Relaxed crystal structures

BaTiSb (P4/nmm), relaxed in r2SCAN:
{"group": "P4/nmm", "origin": 2, "cell": {"a": 4.386, "c": 10.836}, "sites": [["Ti", "2a", 0.75, 0.25, 0], ["Sb", "2c", 0.25, 0.25, 0.1668], ["Ba", "2c", 0.25, 0.25, 0.6925]]}

KTiSb (P4/nmm), relaxed in r2SCAN:
{"group": "P4/nmm", "origin": 2, "cell": {"a": 4.513, "c": 8.803}, "sites": [["Ti", "2a", 0.75, 0.25, 0], ["Sb", "2c", 0.25, 0.25, 0.201], ["K", "2c", 0.25, 0.25, 0.6421]]}

Ca3FeSb (Pm-3m), relaxed in r2SCAN:
{"group": "Pm-3m", "cell": {"a": 5.302}, "sites": [["Sb", "1a", 0, 0, 0], ["Fe", "1b", 0.5, 0.5, 0.5], ["Ca", "3c", 0, 0.5, 0.5]]}

Sr3TiSb (P4/nmm), relaxed in r2SCAN:
{"group": "P4/nmm", "origin": 2, "cell": {"a": 4.344, "c": 21.369}, "sites": [["Ti", "2a", 0.75, 0.25, 0], ["Sb", "2c", 0.25, 0.25, 0.0871], ["Sr", "2c", 0.25, 0.25, 0.8562], ["Sr", "2c", 0.25, 0.25, 0.2876], ["Sr", "2c", 0.25, 0.25, 0.571]]}

TiCd2Sb (P4/nmm), relaxed in r2SCAN:
{"group": "P4/nmm", "origin": 2, "cell": {"a": 4.298, "c": 9.567}, "sites": [["Ti", "2a", 0.75, 0.25, 0], ["Sb", "2c", 0.25, 0.25, 0.1963], ["Cd", "2c", 0.25, 0.25, 0.7612], ["Cd", "2b", 0.75, 0.25, 0.5]]}

La6CuSb2 (Imm2), no spin, relaxed in r2SCAN:
{"group": "Imm2", "cell": {"a": 8.985, "b": 14.65, "c": 8.544}, "sites": [["La", "2a", 0, 0, 0], ["La", "2b", 0, 0.5, 0.4697], ["La", "4c", 0.2099, 0, 0.6547], ["La", "4d", 0, 0.2212, 0.6445], ["La", "4d", 0, 0.2862, 0.1488], ["La", "8e", 0.2234, 0.3901, 0.8152], ["Cu", "2a", 0, 0, 0.3678], ["Cu", "2b", 0, 0.5, 0.021], ["Sb", "8e", 0.2484, 0.1687, 0.9278]]}

Sr8TiSb (P4/nmm), relaxed in r2SCAN:
{"group": "P4/nmm", "origin": 2, "cell": {"a": 4.335, "c": 51.867}, "sites": [["Ti", "2a", 0.75, 0.25, 0], ["Sb", "2c", 0.25, 0.25, 0.0358], ["Sr", "2c", 0.25, 0.25, 0.9405], ["Sr", "2c", 0.25, 0.25, 0.1196], ["Sr", "2c", 0.25, 0.25, 0.8218], ["Sr", "2c", 0.25, 0.25, 0.2365], ["Sr", "2c", 0.25, 0.25, 0.7053], ["Sr", "2c", 0.25, 0.25, 0.3531], ["Sr", "2c", 0.25, 0.25, 0.5882], ["Sr", "2c", 0.25, 0.25, 0.4706]]}
